Relaxed point defects in SnP2O6 (Pbca)

Each is one defect in a periodic cell, named by the atoms that it adds and removes. Nearby atoms may have rearranged, and its site needn't be the most stable one. Unless it was free, the lattice is the bulk crystal's, which may come from another functional.

Mn in place of one Sn atom (MnO96P32Sn15, charge -3, atomic moments summing to 4.2 μB), loosely relaxed in r2SCAN+rVV10:
144
Lattice="7.3286 -9.1096 0 -7.3286 -9.1096 0 0 0 -16.1622" pbc="T T T"
O 2.616 -7.732 -15.873
O -1.723 -15.119 -15.717
O -0.814 -12.213 -15.74
O -5.233 -7.697 -15.66
O -0.768 -3.064 -15.61
O -1.575 -6.103 -15.494
P 0.727 -11.852 -15.414
O -6.247 -10.425 -15.352
P 0.781 -2.774 -15.434
P -2.12 -11.453 -15.221
O 0.828 -10.369 -15.158
P 5.297 -11.279 -15.124
O -3.23 -12.446 -15.047
O 4.191 -12.139 -14.696
O -3.085 -7.736 -14.361
O 1.157 -12.753 -14.324
P 2.85 -7.366 -14.345
O 1.278 -3.638 -14.332
P -1.733 -15.594 -14.197
O 5.84 -10.237 -14.183
O 4.423 -7.581 -14.18
P -4.636 -7.385 -14.224
O -1.785 -10.586 -14.065
Mn -7.107 -9.09 -14.091
O -0.625 -7.89 -14.073
P -1.745 -6.886 -14.105
O 2.555 -5.919 -14.142
O -0.477 -16.317 -13.885
O 2.525 -15.049 -13.918
O 2.177 -8.374 -13.489
O -2.111 -14.442 -13.336
O -5.259 -8.404 -13.322
Sn 0.211 -9.615 -13.2
Sn 3.163 -4.09 -13.211
O -1.91 -5.938 -12.996
Sn 2.637 -13.35 -12.661
Sn -0.416 -13.017 -11.272
Sn 4.081 -9.342 -11.198
O 2.494 -15.091 -11.064
O 1.533 -5.822 -11.118
Sn -0.459 -4.374 -11.091
Sn -3.27 -9.643 -10.958
O 6.022 -8.188 -10.793
O -1.256 -8.507 -10.606
O 2.025 -10.317 -10.341
O 3.214 -7.59 -10.313
O -0.568 -14.908 -10.217
O -5.364 -10.586 -10.113
O 1.006 -16.856 -10.029
P -4.95 -6.944 -9.961
P 2.024 -6.723 -10.042
O -2.323 -3.637 -9.972
P -0.511 -16.373 -9.942
O -2.454 -12.922 -9.88
O -1.054 -6.042 -9.899
O -3.884 -7.984 -9.792
P -0.743 -7.487 -9.654
O 0.839 -7.676 -9.551
O 0.525 -12.187 -9.43
O 4.681 -10.296 -9.326
O 0.593 -3.489 -9.326
P 1.649 -11.22 -9.225
O -2.66 -10.496 -9.099
P 4.491 -11.752 -9.002
P 1.6 -2.425 -9.026
O 2.935 -12.06 -8.766
P -2.868 -11.969 -8.832
O 2.331 -5.833 -8.77
O 2.279 -15.252 -8.582
O -4.399 -12.214 -8.458
O -0.817 -16.674 -8.407
O -1.221 -7.869 -8.19
O 4.625 -6.091 -7.962
O 1.323 -10.34 -7.932
O 1.096 -1.615 -7.746
O -2.232 -2.94 -7.571
O -2.146 -12.312 -7.468
O -2.878 -6.176 -7.403
P 3.112 -6.145 -7.411
P -1.414 -15.77 -7.215
P -4.432 -6.461 -7.15
O 2.781 -7.589 -7.089
O -0.438 -14.673 -6.941
P -1.585 -6.99 -6.893
O -4.648 -7.918 -6.844
O -0.486 -6.027 -6.635
O -0.716 -10.501 -6.533
P 0.863 -10.703 -6.447
O 4.063 -10.073 -6.439
O 2.91 -5.108 -6.405
O 2.398 -14.566 -6.187
O 1.169 -12.143 -6.188
P 5.059 -11.17 -6.222
P 0.665 -1.943 -6.236
O -0.835 -1.369 -6.239
P -1.922 -11.476 -6.129
O 5.499 -7.528 -6.082
O 0.64 -3.405 -5.995
O -3.126 -10.617 -5.922
O -2.002 -7.922 -5.811
O 1.399 -9.662 -5.532
O -5.889 -10.151 -5.34
Sn 3.346 -8.438 -5.234
Sn 0.542 -13.866 -5.052
O -1.484 -12.415 -5.069
O 4.874 -12.057 -5.068
Sn -3.996 -8.885 -4.978
Sn 0.427 -5.179 -4.655
Sn -2.42 -4.793 -3.606
O 1.708 -12.389 -3.114
Sn 3.872 -5.019 -3.107
O 1.927 -3.481 -3.058
Sn -0.273 -17.86 -2.913
Sn -0.324 -8.716 -2.911
O -2.311 -9.993 -2.732
O 5.046 -9.775 -2.689
O 0.399 -1.58 -2.204
O -2.508 -3.16 -2.133
O -1.49 -14.941 -2.027
O -2.731 -12.416 -1.963
P 1.583 -11.443 -2.001
O 0.45 -10.451 -1.999
O 1.638 -7.831 -2.006
P 1.574 -2.482 -2.013
O -5.683 -7.799 -1.943
P -2.934 -10.948 -1.782
P 4.499 -10.857 -1.817
O 2.92 -10.606 -1.762
O -4.502 -10.641 -1.734
O -1.143 -5.51 -1.741
O 2.952 -5.778 -1.253
O -1.048 -7.946 -0.996
O -4.266 -5.857 -0.962
O 6.414 -8.022 -0.876
P 1.999 -6.884 -0.924
P -5.368 -6.804 -0.869
P -0.917 -15.621 -0.838
P -0.846 -6.485 -0.68
O 1.372 -3.298 -0.657
O 1.442 -12.227 -0.6
O 0.559 -15.118 -0.54
O -2.486 -10.535 -0.31
O 4.933 -10.51 -0.327
O 0.697 -6.272 -0.245

Mn in place of one Sn atom (MnO96P32Sn15, atomic moments summing to 4.7 μB), loosely relaxed in r2SCAN+rVV10:
144
Lattice="7.3286 -9.1096 0 -7.3286 -9.1096 0 0 0 -16.1622" pbc="T T T"
O 2.313 -7.673 -15.949
O -5.047 -7.627 -15.946
O -1.607 -15.036 -15.796
O -1.599 -6.044 -15.737
O -0.679 -3.088 -15.553
O -0.671 -12.213 -15.398
O -6.336 -10.292 -15.413
P 0.868 -2.667 -15.408
P 0.838 -11.728 -15.156
P -2.004 -11.384 -15.058
P 5.428 -11.349 -14.971
O 0.854 -10.235 -15.011
O -3.135 -12.355 -14.946
O 4.299 -12.279 -14.69
O -3.027 -7.682 -14.503
O 4.332 -7.55 -14.515
P -4.579 -7.32 -14.457
P 2.757 -7.269 -14.476
P -1.779 -15.638 -14.324
P -1.751 -6.731 -14.305
O 2.521 -5.807 -14.285
O 2.576 -14.968 -14.207
O 1.401 -3.406 -14.24
O -0.571 -7.618 -14.088
O -0.575 -16.436 -13.989
O 1.421 -12.519 -14.045
O -1.751 -10.461 -13.924
O 5.914 -10.449 -13.882
Mn -7.102 -9.161 -13.905
O -5.24 -8.295 -13.549
O 2.17 -8.225 -13.507
O -2.163 -14.548 -13.393
O -2.069 -5.672 -13.313
Sn 3.231 -4.099 -13.169
Sn 0.228 -9.361 -13.095
Sn 3.295 -13.323 -13.029
Sn -0.353 -13.429 -11.121
Sn -3.428 -9.33 -11.128
Sn 3.974 -9.346 -11.127
Sn -0.328 -4.313 -11.114
O 1.642 -14.843 -10.819
O 1.639 -5.746 -10.837
O 5.928 -8.3 -10.673
O -1.447 -8.237 -10.683
O -5.415 -10.473 -10.424
O 1.952 -10.506 -10.431
O -2.288 -12.617 -10.26
O -2.279 -3.494 -10.256
O -4.185 -7.658 -10.005
O 3.138 -7.68 -10.04
O -1.047 -15.008 -9.846
P -5.359 -6.755 -9.796
P 1.969 -6.774 -9.82
O -1.025 -5.865 -9.819
P -0.848 -16.479 -9.656
P -0.859 -7.344 -9.655
O 0.708 -16.801 -9.511
O 0.696 -7.701 -9.535
O 0.521 -12.381 -9.418
O 0.515 -3.258 -9.409
P 1.655 -11.412 -9.296
O -2.786 -10.315 -9.286
O 4.544 -10.318 -9.257
P 1.643 -2.283 -9.289
P -2.85 -11.809 -9.149
P 4.483 -11.813 -9.134
O 2.961 -12.256 -8.909
O -4.376 -12.239 -8.925
O 2.165 -15.122 -8.395
O 2.173 -6.035 -8.417
O -1.406 -7.757 -8.223
O 5.928 -7.767 -8.219
O -5.923 -10.52 -7.971
O 1.4 -10.525 -7.987
O -2.182 -12.264 -7.789
O -2.179 -3.166 -7.776
O -2.965 -6.037 -7.279
O 4.366 -6.047 -7.287
P 2.842 -6.485 -7.058
P -4.487 -6.473 -7.042
P -1.658 -16.003 -6.904
O -4.555 -7.967 -6.914
O 2.777 -7.979 -6.922
P -1.658 -6.885 -6.905
O -0.527 -15.032 -6.763
O -0.526 -5.917 -6.772
O -0.707 -10.592 -6.681
O -0.704 -1.486 -6.679
P 0.848 -10.937 -6.557
P 0.851 -1.821 -6.539
O 1.026 -12.415 -6.391
P -1.977 -11.52 -6.389
P 5.36 -11.527 -6.381
O 1.038 -3.296 -6.363
O -3.146 -10.613 -6.177
O 4.189 -10.624 -6.164
O 2.288 -14.782 -5.921
O 2.282 -5.68 -5.944
O -1.953 -7.805 -5.779
O 5.374 -7.811 -5.776
O -5.915 -10.015 -5.515
O 1.425 -10.035 -5.53
O -1.644 -12.543 -5.367
O -1.629 -3.433 -5.354
Sn 0.348 -13.961 -5.08
Sn -3.946 -8.952 -5.067
Sn 3.378 -8.958 -5.075
Sn 0.349 -4.861 -5.077
Sn -0.234 -17.889 -2.96
Sn -3.3 -14.05 -3.03
Sn -0.254 -8.821 -3.018
O 2.138 -3.405 -2.987
Sn -3.312 -4.788 -2.931
O 2.082 -12.423 -2.764
O -2.152 -10.031 -2.676
O 5.168 -9.883 -2.497
O 1.7 -7.686 -2.217
O -5.588 -7.588 -2.223
O 0.611 -1.496 -2.19
O -1.385 -14.902 -2.108
O 0.555 -10.515 -1.963
O -1.397 -5.596 -2.013
P 1.762 -2.415 -1.945
O -2.554 -12.422 -1.842
O 4.724 -12.28 -1.708
P 1.734 -11.404 -1.743
P -2.744 -10.946 -1.669
O -4.306 -10.614 -1.576
P 4.545 -10.806 -1.518
O 2.99 -10.455 -1.456
O 3.061 -5.761 -1.237
O -4.237 -5.69 -1.165
O -0.932 -7.935 -1.124
P 1.98 -6.783 -1.074
P -5.332 -6.703 -1.06
O -0.774 -17.069 -0.939
P -0.826 -15.567 -0.903
P -0.869 -6.45 -0.92
O 0.661 -15.025 -0.638
O 0.644 -6.022 -0.622
O 1.485 -3.227 -0.595
O 1.541 -12.151 -0.346
O -2.229 -10.525 -0.228
O 5.025 -10.423 -0.051

Mn in place of one Sn atom (MnO96P32Sn15, charge -1, atomic moments summing to 4.2 μB), loosely relaxed in r2SCAN+rVV10:
144
Lattice="7.3286 -9.1096 0 -7.3286 -9.1096 0 0 0 -16.1622" pbc="T T T"
O -4.961 -7.678 -15.972
O 2.357 -7.695 -15.927
O -1.497 -15.095 -15.676
O -1.57 -6.015 -15.738
O -0.722 -3.014 -15.63
O -0.719 -12.188 -15.436
P 0.842 -2.69 -15.41
O -6.271 -10.335 -15.298
P 0.796 -11.721 -15.192
P -2.049 -11.361 -15.065
P 5.375 -11.294 -15.051
O -3.185 -12.326 -14.957
O 0.834 -10.227 -15.045
O 4.255 -12.257 -14.802
O -2.978 -7.676 -14.493
O 4.365 -7.573 -14.458
P -4.541 -7.32 -14.473
P 2.793 -7.318 -14.435
O 2.626 -14.951 -14.299
P -1.726 -6.704 -14.301
O 1.314 -3.597 -14.341
P -1.748 -15.666 -14.19
O 2.507 -5.878 -14.214
O 1.373 -12.532 -14.093
O -0.536 -7.582 -14.09
O 5.812 -10.375 -13.974
O -1.772 -10.442 -13.934
O -0.586 -16.462 -13.752
Mn -7.075 -9.256 -13.692
O 2.205 -8.318 -13.507
O -5.217 -8.249 -13.542
O -2.2 -14.534 -13.343
O -2.052 -5.636 -13.327
Sn 3.133 -4.091 -13.179
Sn 3.309 -13.292 -13.126
Sn 0.224 -9.349 -13.098
Sn -0.332 -4.168 -11.198
Sn -0.361 -13.449 -11.13
Sn 4.036 -9.355 -11.14
Sn -3.453 -9.321 -11.141
O 1.724 -5.711 -10.86
O 1.645 -14.838 -10.803
O -1.435 -8.167 -10.717
O 5.93 -8.293 -10.643
O 1.95 -10.521 -10.439
O -2.301 -12.653 -10.268
O -5.348 -10.388 -10.328
O -2.309 -3.507 -10.251
O 3.171 -7.676 -10.034
O -4.177 -7.645 -9.985
P 2.007 -6.754 -9.851
O -1.034 -15.007 -9.818
P -5.354 -6.749 -9.783
O -0.98 -5.803 -9.79
P -0.833 -7.28 -9.689
P -0.837 -16.478 -9.634
O 0.723 -7.67 -9.581
O 0.717 -16.797 -9.491
O 0.51 -12.394 -9.422
O 0.534 -3.213 -9.404
P 1.643 -11.421 -9.306
O -2.723 -10.329 -9.31
P 1.665 -2.25 -9.256
P -2.832 -11.817 -9.163
O 4.55 -10.323 -9.238
P 4.475 -11.82 -9.13
O 2.949 -12.255 -8.891
O -4.357 -12.222 -8.903
O 2.164 -15.114 -8.376
O 2.186 -6.028 -8.42
O 5.942 -7.778 -8.197
O -1.377 -7.749 -8.25
O 1.376 -10.53 -7.993
O -5.908 -10.518 -7.908
O -2.167 -12.282 -7.796
O -2.191 -3.179 -7.763
O -2.963 -6.064 -7.273
O 4.371 -6.063 -7.279
P 2.838 -6.488 -7.068
P -4.489 -6.473 -7.029
P -1.659 -16.018 -6.889
O -4.59 -7.968 -6.895
O 2.765 -7.985 -6.929
P -1.648 -6.917 -6.924
O -0.526 -15.049 -6.735
O -0.727 -10.595 -6.679
O -0.526 -5.941 -6.743
O -0.718 -1.499 -6.659
P 0.828 -10.939 -6.567
P 0.837 -1.832 -6.503
O 1.003 -12.416 -6.389
P -1.987 -11.537 -6.401
P 5.347 -11.544 -6.371
O 1.019 -3.308 -6.33
O -3.166 -10.64 -6.19
O 4.176 -10.639 -6.148
O 2.298 -14.771 -5.908
O 2.29 -5.685 -5.944
O -1.955 -7.862 -5.818
O 5.361 -7.833 -5.768
O -5.936 -10.032 -5.468
O 1.407 -10.036 -5.54
O -1.653 -12.551 -5.37
O -1.644 -3.447 -5.341
Sn 0.349 -13.959 -5.068
Sn -3.945 -8.969 -5.063
Sn 3.362 -8.959 -5.071
Sn 0.361 -4.891 -5.06
Sn -0.241 -17.858 -2.974
Sn -3.255 -14.051 -2.97
Sn -0.255 -8.795 -3.019
Sn -3.285 -4.814 -2.955
O 2.145 -3.39 -3.011
O 2.04 -12.466 -2.804
O -2.179 -9.972 -2.672
O 5.117 -9.864 -2.587
O 1.722 -7.707 -2.182
O -5.579 -7.635 -2.226
O 0.591 -1.485 -2.246
O -1.362 -14.847 -1.988
O 0.505 -10.551 -2.035
O -1.347 -5.565 -2.012
P 1.741 -2.403 -1.975
O -2.561 -12.368 -1.855
O 4.693 -12.259 -1.792
P 1.689 -11.434 -1.8
P -2.776 -10.897 -1.673
P 4.495 -10.788 -1.604
O -4.338 -10.585 -1.596
O 2.933 -10.465 -1.549
O 3.092 -5.773 -1.203
O -4.201 -5.729 -1.203
O -0.931 -7.917 -1.122
P -5.288 -6.754 -1.063
P 2.013 -6.803 -1.04
O -0.783 -17.089 -0.941
P -0.841 -6.429 -0.914
P -0.792 -15.585 -0.827
O 0.718 -15.087 -0.598
O 0.677 -6.034 -0.598
O 1.445 -3.204 -0.64
O 1.492 -12.152 -0.393
O -2.274 -10.483 -0.23
O 4.957 -10.387 -0.148

Mn in place of one Sn atom (MnO96P32Sn15, charge -2, atomic moments summing to 1.9 μB), loosely relaxed in r2SCAN+rVV10:
144
Lattice="7.3286 -9.1096 0 -7.3286 -9.1096 0 0 0 -16.1622" pbc="T T T"
O 2.388 -7.694 -15.939
O -1.3 -15.205 -15.589
O -1.568 -5.934 -15.571
O -0.685 -2.909 -15.618
O -0.756 -12.18 -15.489
P 0.772 -11.712 -15.291
P 0.87 -2.701 -15.308
P -2.073 -11.374 -15.066
P 5.413 -11.138 -15.097
O -6.14 -10.361 -15.128
O -3.196 -12.362 -14.963
O 0.789 -10.232 -15.043
P -4.51 -7.251 -14.663
O 4.365 -12.06 -14.586
O -4.626 -5.769 -14.556
O 4.388 -7.593 -14.491
O -2.988 -7.668 -14.43
P 2.81 -7.361 -14.437
O 1.375 -12.575 -14.246
O 5.951 -10.077 -14.188
P -1.725 -6.703 -14.172
O 2.523 -5.925 -14.165
O 1.266 -3.642 -14.237
P -1.719 -15.735 -14.146
Mn -7.05 -9.013 -14.118
O -0.548 -7.601 -13.987
O -1.795 -10.49 -13.909
O -5.347 -8.129 -13.798
O -0.648 -16.551 -13.515
O 2.243 -8.387 -13.53
O -2.177 -14.561 -13.357
O -2.069 -5.68 -13.153
Sn 3.195 -4.148 -13.169
Sn 3.196 -13.256 -13.116
Sn 0.234 -9.449 -13.066
Sn 4.048 -9.372 -11.173
Sn -0.322 -13.475 -11.148
Sn -3.493 -9.337 -11.146
Sn -0.342 -4.283 -11.147
O 1.683 -14.872 -10.767
O -1.439 -8.257 -10.767
O 1.674 -5.715 -10.823
O 5.927 -8.323 -10.56
O -5.406 -10.471 -10.357
O 1.968 -10.499 -10.422
O -2.29 -12.696 -10.268
O -2.281 -3.523 -10.248
O 3.148 -7.693 -10.072
O -4.166 -7.692 -9.908
O -1.027 -5.878 -9.895
O -1.015 -15.016 -9.776
P 1.992 -6.782 -9.842
P -0.854 -7.356 -9.745
P -5.339 -6.779 -9.735
P -0.83 -16.486 -9.577
O 0.701 -7.702 -9.598
O 0.727 -16.82 -9.447
O 0.53 -12.395 -9.427
O 0.519 -3.276 -9.38
P 1.658 -11.419 -9.306
O -2.755 -10.366 -9.339
P -2.832 -11.858 -9.172
O 4.556 -10.337 -9.247
P 1.653 -2.31 -9.248
P 4.485 -11.83 -9.133
O -4.361 -12.273 -8.924
O 2.962 -12.268 -8.907
O 2.188 -6.08 -8.41
O 2.167 -15.125 -8.336
O -1.419 -7.784 -8.325
O 5.965 -7.761 -8.126
O 1.404 -10.54 -7.99
O -5.888 -10.574 -7.907
O -2.168 -12.296 -7.801
O -2.183 -3.191 -7.771
O -2.955 -6.113 -7.258
O 4.373 -6.048 -7.247
P 2.862 -6.545 -7.058
O 2.853 -8.044 -6.966
P -1.653 -6.994 -6.96
P -4.493 -6.474 -6.982
P -1.634 -15.976 -6.828
O -4.628 -7.96 -6.821
O -0.517 -6.037 -6.774
O -0.518 -14.998 -6.676
O -0.713 -10.61 -6.715
P 0.842 -10.924 -6.558
O -0.688 -1.54 -6.65
P 0.867 -1.897 -6.487
P -1.974 -11.543 -6.402
P -1.962 -2.461 -6.366
O 1.047 -12.39 -6.34
O 1.039 -3.376 -6.34
O -3.154 -10.65 -6.199
O 4.206 -10.662 -6.124
O 2.342 -14.729 -5.873
O -1.941 -8.006 -5.92
O 2.257 -5.803 -5.922
O 5.373 -7.782 -5.702
O 1.393 -9.97 -5.567
O -1.628 -12.542 -5.363
O -5.906 -10.106 -5.449
O -1.615 -3.505 -5.371
Sn 0.324 -4.971 -5.053
Sn 0.411 -13.889 -4.96
Sn -3.888 -8.968 -5.014
Sn 3.358 -8.988 -5.048
Sn -2.977 -5.103 -3.22
O 1.61 -12.154 -3.035
Sn 7.016 -8.888 -3.039
Sn -0.396 -8.535 -3.014
Sn -3.272 -14.026 -2.893
O 2.105 -3.437 -2.906
O 5.103 -10.021 -2.675
O -2.243 -9.836 -2.612
O -5.614 -7.787 -2.352
O 1.663 -7.451 -2.183
O 0.532 -1.546 -2.125
O -1.381 -14.779 -1.88
O -2.54 -12.28 -1.898
P 1.504 -11.221 -1.905
P 1.72 -2.42 -1.893
O 4.49 -12.359 -1.787
O 0.414 -10.197 -1.845
O -1.199 -5.273 -1.787
P 4.394 -10.893 -1.686
P -2.802 -10.825 -1.659
O 2.874 -10.404 -1.677
O -4.376 -10.563 -1.591
O -4.213 -5.797 -1.542
P -5.234 -6.843 -1.273
O -0.977 -7.726 -1.067
O 3.109 -5.666 -1.069
O -0.838 -17.12 -1.048
P 2.01 -6.687 -0.962
P -0.747 -15.633 -0.843
P -0.813 -6.264 -0.759
O 0.787 -15.206 -0.711
O 1.419 -12.062 -0.523
O 1.511 -3.186 -0.513
O 0.713 -5.973 -0.36
O -2.338 -10.453 -0.19
O 4.879 -10.407 -0.233
O -4.748 -7.698 -0.012

Mn in place of one Sn atom (MnO96P32Sn15, charge +1, atomic moments summing to 3.8 μB), loosely relaxed in HSE06:
144
Lattice="7.3286 -9.1096 0 -7.3286 -9.1096 0 0 0 -16.1622" pbc="T T T"
O 4.977 -10.365 -16.151
O 2.344 -7.741 -16.06
O -1.423 -15.106 -15.784
O -1.592 -6.036 -15.84
O -0.704 -2.962 -15.411
O -0.702 -12.235 -15.209
P 0.864 -2.802 -15.199
P 0.81 -11.744 -15.06
O -6.153 -10.432 -15.068
O 0.831 -10.255 -14.952
P -2.018 -11.381 -14.889
P 5.46 -11.144 -14.877
O -3.16 -12.33 -14.744
O -3.061 -7.674 -14.655
O 4.392 -7.628 -14.669
P -4.58 -7.284 -14.71
P 2.809 -7.328 -14.61
P -1.748 -15.74 -14.375
O 2.547 -14.959 -14.412
P -1.781 -6.719 -14.423
O 2.629 -5.864 -14.434
O 4.384 -11.936 -14.274
Mn -7.002 -9.054 -14.196
O -0.625 -7.61 -14.16
O 1.283 -3.638 -14.074
O 1.441 -12.505 -13.958
O 6.102 -10.091 -13.992
O -0.56 -16.56 -13.947
O -1.75 -10.434 -13.786
O -5.332 -8.264 -13.838
O 2.227 -8.244 -13.61
O -2.118 -14.692 -13.412
O -2.139 -5.67 -13.444
Sn 0.242 -9.28 -13.072
Sn 3.244 -4.305 -13.081
Sn 3.247 -13.435 -12.972
Sn -0.337 -13.532 -11.118
Sn 4.043 -9.215 -11.12
Sn -3.387 -9.117 -11.121
Sn -0.337 -4.412 -11.111
O 1.693 -14.855 -10.675
O 1.656 -5.768 -10.729
O 5.987 -8.224 -10.552
O -1.385 -8.127 -10.578
O 1.998 -10.4 -10.526
O -5.367 -10.311 -10.525
O -2.299 -12.661 -10.412
O -2.321 -3.534 -10.375
O 3.151 -7.672 -9.916
O -4.152 -7.626 -9.789
O -0.994 -14.968 -9.674
P 1.999 -6.757 -9.684
O 0.505 -12.255 -9.593
P -5.325 -6.724 -9.61
O -0.962 -5.807 -9.615
O 0.51 -3.104 -9.623
P -0.805 -16.44 -9.502
O -2.707 -10.333 -9.481
P -0.818 -7.29 -9.496
P 1.66 -11.329 -9.427
O 4.597 -10.349 -9.367
P 1.658 -2.171 -9.448
O 0.741 -16.756 -9.32
P -2.848 -11.814 -9.328
P 4.467 -11.835 -9.256
O 0.726 -7.655 -9.341
O -4.386 -12.172 -9.14
O 2.934 -12.216 -9.062
O 2.259 -5.981 -8.319
O 2.2 -15.06 -8.234
O -5.898 -10.492 -8.084
O 1.413 -10.498 -8.093
O -1.423 -7.751 -8.111
O 5.928 -7.76 -8.103
O -2.226 -12.27 -7.953
O -2.231 -3.204 -7.891
O -2.955 -6.064 -7.085
O 4.408 -6.057 -7.116
O -0.735 -10.598 -6.874
P -4.492 -6.415 -6.864
P 2.875 -6.444 -6.943
O -0.725 -1.506 -6.882
P -1.643 -16.051 -6.76
O 2.753 -7.93 -6.822
P -1.673 -6.952 -6.756
P 0.808 -10.938 -6.701
O -4.645 -7.895 -6.721
P 0.818 -1.848 -6.702
O -0.494 -15.121 -6.579
P -2.004 -11.513 -6.569
O -0.523 -6.026 -6.57
O 0.991 -3.325 -6.57
O 0.977 -12.413 -6.541
P 5.344 -11.524 -6.53
O -3.168 -10.607 -6.363
O 4.181 -10.62 -6.312
O 2.313 -14.68 -5.767
O 2.312 -5.629 -5.842
O -1.999 -7.915 -5.683
O 5.358 -7.889 -5.672
O -5.977 -10.1 -5.619
O 1.359 -10.064 -5.641
O -1.675 -12.505 -5.523
O -1.632 -3.382 -5.469
Sn 0.33 -13.82 -5.063
Sn -3.992 -9.108 -5.058
Sn 3.332 -9.074 -5.086
Sn 0.37 -4.742 -5.083
Sn -3.296 -13.981 -3.029
Sn -0.325 -8.957 -3.049
Sn 7.058 -8.932 -2.979
Sn -3.224 -4.658 -3.017
O 2.097 -3.393 -2.815
O 2.081 -12.456 -2.673
O -2.218 -10.104 -2.538
O 5.085 -9.925 -2.434
O -5.604 -7.632 -2.437
O 1.641 -7.794 -2.299
O -1.454 -15.053 -2.126
O -1.346 -5.57 -2.107
O 0.514 -10.588 -1.911
O 0.597 -1.504 -1.942
P 1.747 -2.432 -1.753
O -2.591 -12.469 -1.667
P 1.688 -11.46 -1.656
O 4.695 -12.289 -1.549
P -2.769 -10.996 -1.497
P 4.473 -10.821 -1.431
O -4.325 -10.662 -1.357
O 3.025 -5.859 -1.386
O -4.191 -5.759 -1.411
O 2.929 -10.501 -1.339
P -5.306 -6.733 -1.306
O -1.016 -7.933 -1.234
P 1.959 -6.878 -1.185
P -0.769 -15.64 -0.961
P -0.876 -6.462 -1.026
O -0.661 -17.139 -0.916
O 0.71 -15.047 -0.859
O 0.643 -6.115 -0.703
O 1.461 -3.259 -0.403
O 1.459 -12.201 -0.265
O -2.227 -10.562 -0.079
O -5.02 -7.642 -0.014

Mn in place of one Sn atom (MnO96P32Sn15, atomic moments summing to 4.7 μB), loosely relaxed in HSE06:
144
Lattice="7.3286 -9.1096 0 -7.3286 -9.1096 0 0 0 -16.1622" pbc="T T T"
O 2.336 -7.661 -15.939
O -5.018 -7.629 -15.93
O -1.569 -15.052 -15.774
O -1.577 -6.053 -15.742
O -0.692 -3.06 -15.537
O -0.688 -12.183 -15.388
O -6.342 -10.288 -15.378
P 0.851 -2.657 -15.391
P 0.823 -11.728 -15.152
P -2.016 -11.355 -15.058
P 5.416 -11.329 -14.965
O 0.866 -10.241 -14.998
O -3.141 -12.322 -14.928
O 4.299 -12.26 -14.672
O -3.009 -7.66 -14.486
O 4.338 -7.532 -14.497
P 2.767 -7.272 -14.469
P -4.559 -7.326 -14.446
P -1.78 -15.627 -14.306
P -1.742 -6.709 -14.306
O 2.518 -5.822 -14.255
O 2.578 -14.985 -14.178
O 1.379 -3.408 -14.236
O -0.571 -7.595 -14.068
O 1.392 -12.531 -14.048
O -0.598 -16.429 -13.928
O -1.762 -10.425 -13.937
O 5.896 -10.427 -13.881
Mn -7.102 -9.139 -13.89
O -5.217 -8.305 -13.547
O 2.185 -8.238 -13.513
O -2.168 -14.526 -13.399
O -2.053 -5.645 -13.327
Sn 3.218 -4.097 -13.176
Sn 0.227 -9.349 -13.103
Sn 3.284 -13.319 -13.041
Sn -0.375 -13.423 -11.13
Sn -3.43 -9.324 -11.139
Sn 3.971 -9.34 -11.138
Sn -0.346 -4.309 -11.126
O 1.638 -14.806 -10.809
O 1.638 -5.712 -10.824
O 5.94 -8.308 -10.674
O -1.435 -8.243 -10.679
O -5.426 -10.453 -10.423
O 1.939 -10.486 -10.426
O -2.308 -12.61 -10.255
O -2.302 -3.491 -10.254
O 3.129 -7.653 -10.084
O -4.197 -7.629 -10.057
O -1.057 -15.018 -9.875
P 1.972 -6.751 -9.828
P -5.358 -6.731 -9.808
O -1.03 -5.873 -9.842
P -0.84 -16.479 -9.669
P -0.849 -7.342 -9.663
O 0.704 -7.677 -9.553
O 0.714 -16.776 -9.534
O 0.52 -12.369 -9.448
O 0.514 -3.244 -9.442
P 1.643 -11.4 -9.303
O -2.791 -10.312 -9.295
O 4.54 -10.317 -9.27
P 1.632 -2.269 -9.3
P -2.867 -11.799 -9.151
P 4.467 -11.805 -9.138
O -4.389 -12.217 -8.94
O 2.948 -12.234 -8.92
O 2.189 -15.129 -8.403
O 2.197 -6.041 -8.421
O 5.946 -7.763 -8.235
O -1.385 -7.749 -8.232
O -5.949 -10.527 -7.98
O 1.374 -10.536 -7.991
O -2.209 -12.251 -7.792
O -2.2 -3.154 -7.782
O -2.952 -6.061 -7.279
O 4.38 -6.074 -7.286
P -4.472 -6.479 -7.051
P 2.858 -6.489 -7.063
P -1.647 -16.025 -6.912
O -4.556 -7.966 -6.916
O 2.773 -7.976 -6.919
P -1.647 -6.901 -6.909
O -0.524 -5.935 -6.752
O -0.524 -15.058 -6.748
O -0.713 -10.615 -6.671
O -0.711 -1.506 -6.67
P 0.84 -10.939 -6.558
P 0.843 -1.82 -6.546
O 1.033 -12.406 -6.373
P -1.978 -11.541 -6.387
P 5.359 -11.546 -6.381
O 1.043 -3.285 -6.356
O -3.133 -10.635 -6.135
O 4.2 -10.646 -6.128
O 2.308 -5.675 -5.958
O 2.31 -14.782 -5.937
O -1.942 -7.829 -5.796
O 5.384 -7.843 -5.799
O -5.921 -10.007 -5.537
O 1.417 -10.027 -5.546
O -1.642 -12.576 -5.388
O -1.629 -3.464 -5.375
Sn 0.366 -13.971 -5.083
Sn -3.945 -8.953 -5.067
Sn 3.382 -8.962 -5.075
Sn 0.37 -4.863 -5.079
Sn -3.28 -14.041 -3.011
Sn -0.247 -8.832 -3.012
O 2.129 -3.431 -2.959
Sn -0.24 -17.898 -2.948
Sn -3.293 -4.791 -2.921
O 2.078 -12.462 -2.745
O -2.176 -10.009 -2.669
O 5.146 -9.885 -2.489
O 1.714 -7.713 -2.199
O -5.583 -7.625 -2.198
O 0.62 -1.509 -2.217
O -1.358 -14.884 -2.08
O 0.561 -10.55 -1.996
O -1.372 -5.603 -2.016
O -2.55 -12.396 -1.857
P 1.757 -2.428 -1.937
O 4.727 -12.274 -1.713
P 1.727 -11.435 -1.742
P -2.758 -10.931 -1.669
O -4.316 -10.628 -1.578
P 4.53 -10.811 -1.514
O 2.976 -10.488 -1.458
O 3.059 -5.775 -1.252
O -4.227 -5.723 -1.181
O -0.931 -7.936 -1.135
P 1.99 -6.799 -1.071
P -5.316 -6.731 -1.051
O -0.785 -17.068 -0.94
P -0.807 -15.571 -0.889
P -0.855 -6.457 -0.924
O 0.683 -15.058 -0.628
O 0.655 -6.046 -0.627
O 1.459 -3.205 -0.58
O 1.513 -12.154 -0.34
O -2.247 -10.518 -0.232
O 5.002 -10.427 -0.049
